Relaxed structures: In0.5Ga0.5As0.9375Sb0.0625/In0.25Al0.75As0.5Sb0.5 on InP(001)

Each layer is strained to the substrate's lattice, and an alloy is one quasirandom cell.

A superlattice of the two layers (Al18As33Ga10In20Sb15), relaxed in r2SCAN:
96
Lattice="8.3226 0 0 0 8.3226 0 0 0 36.0707" pbc="T T T"
In 0.006 4.222 0.822
Ga 4.152 4.278 0.761
In 4.127 8.233 0.79
In 0.045 8.264 0.861
As 6.118 4.204 2.208
As 2.199 4.3 2.272
As 6.23 8.317 2.321
As 2.105 8.205 2.438
In 2.12 2.137 3.776
In 6.194 2.133 3.792
Ga 2.127 6.198 3.831
In 6.207 6.221 3.85
As 0.114 6.136 5.23
As 0 2.194 5.302
As 4.054 6.24 5.347
As 4.151 2.084 5.396
Ga 0.041 4.191 6.71
Ga 4.128 4.165 6.7
In 0.037 8.301 6.718
Ga 4.117 8.32 6.707
As 6.229 4.236 7.996
As 2.101 4.144 8.109
As 6.118 8.238 8.1
As 2.2 0.024 8.215
Ga 6.109 6.197 9.446
Ga 2.197 6.21 9.466
Ga 2.124 2.12 9.557
In 6.216 2.112 9.551
Sb 8.311 6.242 10.834
As 0.116 2.082 10.949
As 4.155 6.131 10.941
As 4.058 2.184 11.051
Ga 4.116 4.186 12.462
In 4.133 8.289 12.453
In 0.047 0.045 12.554
In 0.048 4.117 12.558
As 6.114 4.139 13.879
As 6.223 0.023 14.001
As 2.215 4.242 14.03
As 2.119 8.228 14.113
In 2.135 2.089 15.546
In 6.19 2.123 15.523
Ga 2.134 6.218 15.497
In 6.205 6.201 15.468
As 0.103 6.131 16.873
As 8.315 2.159 17.037
As 4.071 6.241 17.018
As 4.174 2.055 17.166
Al 0.045 4.202 18.37
Al 4.129 4.18 18.387
In 8.293 8.245 18.435
Al 4.194 8.275 18.441
Sb 6.246 4.278 19.897
As 6.134 8.178 19.902
Sb 2.088 4.177 20.029
Sb 2.172 8.317 20.103
In 6.23 1.969 21.414
Al 6.136 6.347 21.505
Al 2.083 2.107 21.631
Al 2.193 6.227 21.662
As 4.216 6.277 23.046
Sb 8.278 6.277 23.043
Sb 0.008 2.04 23.211
Sb 4.146 2.062 23.215
Al 4.274 4.33 24.531
Al 4.167 8.162 24.635
Al 8.186 4.218 24.653
Al 0.004 8.25 24.762
Sb 2.113 4.279 26.032
As 2.123 8.156 26.041
As 6.208 8.183 26.04
As 6.184 4.31 26.051
In 6.144 2.081 27.444
In 2.203 1.964 27.542
Al 6.218 6.254 27.559
Al 2.102 6.331 27.653
As 8.299 6.234 28.917
As 4.185 6.282 29.001
Sb 8.301 2.122 29.141
As 4.212 2.035 29.188
Al 4.156 4.201 30.366
Al 0.013 4.363 30.475
Al 4.249 8.271 30.501
In 8.219 8.164 30.694
Sb 2.123 4.246 32.029
Sb 6.203 4.303 31.979
As 6.054 8.176 32.136
Sb 2.228 8.284 32.174
In 6.199 2.034 33.553
Al 2.102 2.144 33.599
Al 6.055 6.292 33.681
Al 2.243 6.214 33.768
Sb 8.289 6.263 35.059
Sb 0.073 2.065 35.204
Sb 4.07 2.182 35.301
As 4.175 6.165 35.258
